Relaxed structures: Pm-3m YPt3(100) on Fm-3m Cu(100)

5 cells of YPt3(100) on 13 of Cu(100), with [02-1] along [015]; the film is strained by −0.4% and −0.4% in the plane and +0.5% along its normal. The learned potential PET-MAD placed the film on the substrate, for up to three pairs of terminations. DFT then relaxed up to 6 Å on each side of the interface, with the rest of the substrate held and the rest of the film rigid, and the same atoms of each slab alone.

The interface (91 Cu, 45 Pt and 15 Y atoms), relaxed in r2SCAN+rVV10:
151
Lattice="-7.5718 -5.0479 0 5.0479 -7.5718 0 0 0 38.4" pbc="T T F"
Cu -2.524 -10.097 7.682
Cu 0 -10.097 7.682
Cu -5.048 -7.573 7.682
Cu -2.524 -7.573 7.682
Cu 0 -7.573 7.682
Cu 2.524 -7.573 7.682
Cu -5.048 -5.049 7.682
Cu -2.524 -5.049 7.682
Cu 0 -5.049 7.682
Cu 2.524 -5.049 7.682
Cu -2.524 -2.525 7.682
Cu 0 -2.525 7.682
Cu 0 -0.001 7.682
Cu -1.263 -11.359 9.4
Cu -3.787 -8.835 9.4
Cu -1.263 -8.835 9.4
Cu 1.261 -8.835 9.4
Cu -6.31 -6.311 9.4
Cu -3.787 -6.311 9.4
Cu -1.263 -6.311 9.4
Cu 1.261 -6.311 9.4
Cu 3.785 -6.311 9.4
Cu -3.787 -3.787 9.4
Cu -1.263 -3.787 9.4
Cu 1.261 -3.787 9.4
Cu -1.263 -1.263 9.4
Cu -2.523 -10.095 11.178
Cu 0.001 -10.095 11.178
Cu -5.047 -7.571 11.178
Cu -2.523 -7.571 11.178
Cu 0.001 -7.571 11.178
Cu 2.525 -7.571 11.178
Cu -7.571 -5.047 11.178
Cu -5.047 -5.047 11.178
Cu -2.523 -5.047 11.178
Cu 0.001 -5.047 11.178
Cu 2.525 -5.047 11.178
Cu -2.523 -2.523 11.178
Cu 0.001 -2.523 11.178
Cu -1.262 -11.358 12.932
Cu -3.786 -8.834 12.932
Cu -1.262 -8.834 12.932
Cu 1.262 -8.834 12.932
Cu -6.31 -6.31 12.932
Cu -3.786 -6.31 12.932
Cu -1.262 -6.31 12.932
Cu 1.262 -6.31 12.932
Cu 3.786 -6.31 12.932
Cu -3.786 -3.786 12.932
Cu -1.262 -3.786 12.932
Cu 1.262 -3.786 12.932
Cu -1.262 -1.262 12.932
Cu -2.504 -12.581 14.683
Cu -2.496 -10.08 14.73
Cu -0.017 -10.066 14.723
Cu -5.011 -7.595 14.686
Cu -2.502 -7.6 14.724
Cu -0.027 -7.585 14.734
Cu 2.495 -7.552 14.694
Cu -2.545 -5.076 14.701
Cu -0.021 -5.088 14.685
Cu 2.548 -5.066 14.696
Cu -5.022 -5.023 14.698
Cu -2.56 -2.506 14.688
Cu -0.003 -2.526 14.68
Cu -1.272 -1.202 16.35
Cu -6.246 -6.307 16.358
Cu -1.328 -3.796 16.371
Cu 1.259 -3.846 16.355
Cu -1.207 -11.324 16.518
Cu -3.753 -8.879 16.526
Cu 1.23 -8.788 16.53
Cu -3.765 -6.376 16.477
Cu -1.309 -6.343 16.537
Cu 1.214 -6.326 16.482
Cu 3.831 -6.29 16.471
Cu -3.801 -3.73 16.477
Cu -1.26 -8.833 16.658
Cu -0.008 -2.513 17.909
Cu -7.433 -5.171 18.144
Cu -5.205 -7.734 18.192
Cu 2.646 -7.506 18.193
Cu -4.981 -5.164 18.179
Cu 2.416 -5.102 18.185
Cu -2.602 -4.954 18.196
Cu -0.142 -4.907 18.184
Cu -2.381 -2.364 18.197
Cu -2.465 -10.29 18.426
Cu 0.198 -10.055 18.424
Cu -2.724 -7.645 18.437
Cu -0.037 -7.387 18.441
Pt -1.241 -8.858 20.236
Pt -4.014 -9.475 20.281
Pt 1.539 -8.261 20.271
Pt 4.195 -7.293 20.326
Pt -4.674 -6.675 20.314
Pt -1.809 -6.101 20.252
Pt 0.915 -5.406 20.319
Pt -5.706 -4.04 20.26
Pt -2.822 -3.461 20.326
Pt 0.046 -2.564 20.321
Pt -2.271 -10.603 22.333
Y 0.504 -9.915 22.331
Y -2.971 -7.811 22.331
Pt -0.196 -7.127 22.332
Y -6.559 -5.824 22.317
Y -0.945 -4.337 22.318
Pt 1.817 -3.544 22.311
Pt -1.753 -1.571 22.306
Y 2.554 -6.345 22.363
Pt -3.753 -5.076 22.375
Pt -4.006 -9.607 24.375
Pt -1.232 -8.865 24.379
Pt 1.544 -8.125 24.376
Pt 4.317 -7.356 24.384
Pt -4.771 -6.846 24.374
Pt -1.977 -6.084 24.39
Pt 0.794 -5.329 24.386
Pt -5.533 -4.075 24.39
Pt -2.737 -3.312 24.373
Pt 0.031 -2.556 24.369
Pt -2.24 -10.632 26.407
Y 0.535 -9.876 26.431
Y -2.998 -7.857 26.431
Pt -0.221 -7.098 26.407
Y 2.555 -6.342 26.431
Y -6.532 -5.837 26.431
Pt -3.755 -5.079 26.407
Y -0.979 -4.323 26.431
Pt 1.798 -3.565 26.407
Pt -1.735 -1.545 26.407
Pt -4.009 -9.622 28.5
Pt -1.233 -8.864 28.5
Pt 1.543 -8.108 28.5
Pt 4.32 -7.349 28.5
Pt -4.766 -6.844 28.5
Pt -1.99 -6.089 28.5
Pt 0.786 -5.33 28.5
Pt -5.524 -4.07 28.5
Pt -2.747 -3.311 28.5
Pt 0.029 -2.555 28.5
Pt -2.245 -10.631 30.398
Pt -0.226 -7.098 30.398
Pt -3.759 -5.078 30.398
Pt 1.793 -3.564 30.398
Pt -1.74 -1.545 30.398
Y 0.53 -9.873 30.713
Y -3.004 -7.854 30.713
Y 2.549 -6.339 30.713
Y -6.537 -5.834 30.713
Y -0.985 -4.32 30.713

The strained slab of Pm-3m YPt3(100) alone (45 Pt and 15 Y atoms), relaxed in r2SCAN+rVV10:
60
Lattice="-7.5718 -5.0479 0 5.0479 -7.5718 0 0 0 24" pbc="T T F"
Pt -4.006 -9.629 6.847
Pt -1.23 -8.873 6.847
Pt 1.546 -8.116 6.847
Pt 4.323 -7.358 6.847
Pt -4.763 -6.854 6.847
Pt -1.988 -6.097 6.847
Pt 0.789 -5.339 6.847
Pt -5.521 -4.077 6.847
Pt -2.745 -3.32 6.847
Pt 0.032 -2.563 6.847
Pt -2.24 -10.64 8.812
Y 0.537 -9.882 8.775
Y -2.997 -7.863 8.775
Pt -0.22 -7.106 8.812
Y 2.556 -6.349 8.774
Y -6.53 -5.844 8.774
Pt -3.754 -5.087 8.812
Y -0.977 -4.329 8.774
Pt 1.799 -3.573 8.812
Pt -1.735 -1.553 8.812
Pt -4.006 -9.63 10.846
Pt -1.229 -8.872 10.847
Pt 1.547 -8.115 10.846
Pt 4.323 -7.358 10.846
Pt -4.763 -6.853 10.846
Pt -1.987 -6.096 10.846
Pt 0.79 -5.339 10.846
Pt -5.52 -4.077 10.846
Pt -2.744 -3.32 10.846
Pt 0.032 -2.563 10.846
Pt -2.238 -10.639 12.871
Y 0.538 -9.883 12.895
Y -2.996 -7.864 12.895
Pt -0.219 -7.106 12.871
Y 2.557 -6.35 12.895
Y -6.529 -5.845 12.895
Pt -3.752 -5.086 12.871
Y -0.977 -4.331 12.895
Pt 1.8 -3.572 12.871
Pt -1.733 -1.553 12.871
Pt -4.007 -9.63 14.964
Pt -1.23 -8.871 14.965
Pt 1.546 -8.116 14.964
Pt 4.322 -7.357 14.965
Pt -4.764 -6.852 14.965
Pt -1.988 -6.096 14.964
Pt 0.789 -5.338 14.965
Pt -5.521 -4.077 14.964
Pt -2.745 -3.318 14.965
Pt 0.031 -2.563 14.964
Pt -2.243 -10.639 16.862
Pt -0.224 -7.105 16.862
Pt -3.757 -5.086 16.862
Pt 1.796 -3.572 16.862
Pt -1.738 -1.552 16.862
Y 0.532 -9.88 17.177
Y -3.001 -7.861 17.177
Y 2.551 -6.347 17.177
Y -6.535 -5.842 17.177
Y -0.982 -4.327 17.177

The interface (91 Cu, 45 Pt and 15 Y atoms), relaxed in r2SCAN+rVV10:
151
Lattice="-7.5718 -5.0479 0 5.0479 -7.5718 0 0 0 38.4" pbc="T T F"
Cu -2.524 -10.097 7.689
Cu 0 -10.097 7.689
Cu -5.048 -7.573 7.689
Cu -2.524 -7.573 7.689
Cu 0 -7.573 7.689
Cu 2.524 -7.573 7.689
Cu -5.048 -5.049 7.689
Cu -2.524 -5.049 7.689
Cu 0 -5.049 7.689
Cu 2.524 -5.049 7.689
Cu -2.524 -2.525 7.689
Cu 0 -2.525 7.689
Cu 0 -0.001 7.689
Cu -1.263 -11.359 9.407
Cu -3.787 -8.835 9.407
Cu -1.263 -8.835 9.407
Cu 1.261 -8.835 9.407
Cu -6.31 -6.311 9.407
Cu -3.787 -6.311 9.407
Cu -1.263 -6.311 9.407
Cu 1.261 -6.311 9.407
Cu 3.785 -6.311 9.407
Cu -3.787 -3.787 9.407
Cu -1.263 -3.787 9.407
Cu 1.261 -3.787 9.407
Cu -1.263 -1.263 9.407
Cu -2.523 -10.095 11.184
Cu 0.001 -10.095 11.184
Cu -5.047 -7.571 11.184
Cu -2.523 -7.571 11.184
Cu 0.001 -7.571 11.184
Cu 2.525 -7.571 11.184
Cu -7.571 -5.047 11.184
Cu -5.047 -5.047 11.184
Cu -2.523 -5.047 11.184
Cu 0.001 -5.047 11.184
Cu 2.525 -5.047 11.184
Cu -2.523 -2.523 11.184
Cu 0.001 -2.523 11.184
Cu -1.262 -11.358 12.938
Cu -3.786 -8.834 12.938
Cu -1.262 -8.834 12.938
Cu 1.262 -8.834 12.938
Cu -6.31 -6.31 12.938
Cu -3.786 -6.31 12.938
Cu -1.262 -6.31 12.938
Cu 1.262 -6.31 12.938
Cu 3.786 -6.31 12.938
Cu -3.786 -3.786 12.938
Cu -1.262 -3.786 12.938
Cu 1.262 -3.786 12.938
Cu -1.262 -1.262 12.938
Cu -2.56 -10.082 14.701
Cu -0.007 -10.091 14.696
Cu -5.073 -7.588 14.738
Cu -2.546 -7.551 14.703
Cu 2.551 -7.553 14.699
Cu 0.009 -7.538 14.699
Cu -5.064 -5.089 14.698
Cu -2.507 -5.076 14.7
Cu 0.03 -5.038 14.735
Cu 2.514 -5.022 14.738
Cu 0.016 -2.554 14.734
Cu -2.487 -2.537 14.695
Cu -0.022 -0.021 14.703
Cu -1.321 -11.384 16.375
Cu -1.298 -8.769 16.386
Cu 1.323 -8.808 16.368
Cu -3.769 -3.842 16.359
Cu -3.841 -6.355 16.493
Cu -6.361 -6.321 16.54
Cu -1.216 -6.276 16.49
Cu 1.317 -6.318 16.527
Cu 3.753 -6.262 16.493
Cu -1.26 -3.844 16.52
Cu -1.217 -1.319 16.487
Cu -3.785 -8.785 16.552
Cu 1.273 -3.789 16.601
Cu 0.004 -10.092 17.845
Cu -2.589 -12.445 18.243
Cu 2.602 -7.764 18.228
Cu 0.113 -7.689 18.248
Cu -2.717 -5.096 18.21
Cu -5.167 -4.936 18.242
Cu -2.636 -2.639 18.23
Cu -2.402 -9.984 18.263
Cu -2.343 -7.477 18.273
Cu -5.138 -7.442 18.414
Cu 0.101 -5.191 18.366
Cu 2.66 -4.989 18.397
Cu -0.143 -2.651 18.386
Pt 1.25 -3.857 20.413
Pt -2.841 -11.024 20.523
Y 0 -10.202 20.517
Pt -0.849 -7.378 20.547
Pt -4.205 -5.469 20.504
Pt -2.221 -1.766 20.534
Y -3.547 -8.277 20.606
Y 1.907 -6.635 20.603
Y -1.513 -4.548 20.596
Y 0.593 -1.091 20.6
Pt -1.764 -9.205 22.587
Pt 0.988 -8.435 22.581
Pt 3.779 -7.661 22.607
Pt -5.29 -7.18 22.597
Pt -2.534 -6.406 22.606
Pt 0.223 -5.626 22.602
Pt 2.998 -4.909 22.603
Pt -6.043 -4.377 22.581
Pt -3.295 -3.616 22.575
Pt -0.494 -2.85 22.596
Pt -2.783 -10.95 24.646
Pt -0.767 -7.417 24.645
Pt -4.297 -5.396 24.645
Pt 1.252 -3.881 24.649
Pt -2.279 -1.861 24.644
Y -0.004 -10.192 24.654
Y -3.537 -8.177 24.651
Y 2.006 -6.664 24.652
Y -1.529 -4.633 24.651
Y 0.502 -1.1 24.65
Pt -1.775 -9.182 26.685
Pt 1.002 -8.424 26.685
Pt 3.778 -7.668 26.685
Pt -5.308 -7.163 26.685
Pt -2.532 -6.405 26.685
Pt 0.245 -5.649 26.685
Pt 3.021 -4.89 26.685
Pt -6.065 -4.385 26.685
Pt -3.289 -3.63 26.685
Pt -0.513 -2.871 26.685
Pt -2.785 -10.946 28.724
Y -0.007 -10.189 28.746
Y -3.54 -8.17 28.746
Pt -0.766 -7.412 28.724
Y 2.013 -6.656 28.746
Pt -4.299 -5.393 28.724
Y -1.521 -4.637 28.746
Pt 1.254 -3.879 28.724
Pt -2.28 -1.86 28.724
Y 0.498 -1.103 28.746
Pt -1.774 -9.179 30.71
Pt 1.001 -8.42 30.709
Pt 3.779 -7.665 30.71
Pt -5.307 -7.16 30.71
Pt -2.532 -6.401 30.709
Pt 0.245 -5.646 30.71
Pt 3.02 -4.886 30.709
Pt -6.066 -4.382 30.709
Pt -3.288 -3.627 30.71
Pt -0.513 -2.867 30.709

The strained slab of Pm-3m YPt3(100) alone (45 Pt and 15 Y atoms), relaxed in r2SCAN+rVV10:
60
Lattice="-7.5718 -5.0479 0 5.0479 -7.5718 0 0 0 24" pbc="T T F"
Y -0.008 -10.202 6.886
Y -3.541 -8.182 6.887
Y 2.011 -6.668 6.886
Y -1.522 -4.649 6.886
Y 0.496 -1.115 6.887
Pt -2.784 -10.959 7.157
Pt -0.765 -7.425 7.157
Pt -4.298 -5.406 7.157
Pt 1.254 -3.892 7.157
Pt -2.28 -1.873 7.157
Pt -1.774 -9.192 9.06
Pt 1.002 -8.435 9.06
Pt 3.778 -7.678 9.06
Pt -5.308 -7.173 9.06
Pt -2.531 -6.416 9.06
Pt 0.245 -5.659 9.06
Pt 3.021 -4.902 9.06
Pt -6.065 -4.397 9.06
Pt -3.289 -3.64 9.06
Pt -0.512 -2.882 9.059
Pt -2.784 -10.96 11.11
Y -0.007 -10.202 11.114
Y -3.541 -8.183 11.114
Pt -0.765 -7.426 11.111
Y 2.012 -6.669 11.114
Pt -4.298 -5.407 11.11
Y -1.522 -4.649 11.114
Pt 1.254 -3.893 11.11
Pt -2.279 -1.873 11.11
Y 0.497 -1.116 11.114
Pt -1.774 -9.194 13.151
Pt 1.002 -8.435 13.151
Pt 3.779 -7.679 13.151
Pt -5.308 -7.174 13.151
Pt -2.532 -6.416 13.151
Pt 0.245 -5.66 13.151
Pt 3.021 -4.901 13.151
Pt -6.065 -4.396 13.151
Pt -3.288 -3.641 13.151
Pt -0.512 -2.882 13.151
Pt -2.784 -10.957 15.189
Y -0.006 -10.2 15.211
Y -3.54 -8.181 15.211
Pt -0.765 -7.423 15.189
Y 2.013 -6.667 15.211
Pt -4.299 -5.404 15.189
Y -1.52 -4.648 15.211
Pt 1.254 -3.89 15.189
Pt -2.28 -1.871 15.189
Y 0.499 -1.114 15.211
Pt -1.773 -9.19 17.176
Pt 1.002 -8.431 17.175
Pt 3.779 -7.676 17.176
Pt -5.307 -7.171 17.176
Pt -2.532 -6.412 17.175
Pt 0.246 -5.657 17.176
Pt 3.021 -4.897 17.175
Pt -6.065 -4.393 17.175
Pt -3.288 -3.638 17.176
Pt -0.513 -2.878 17.175
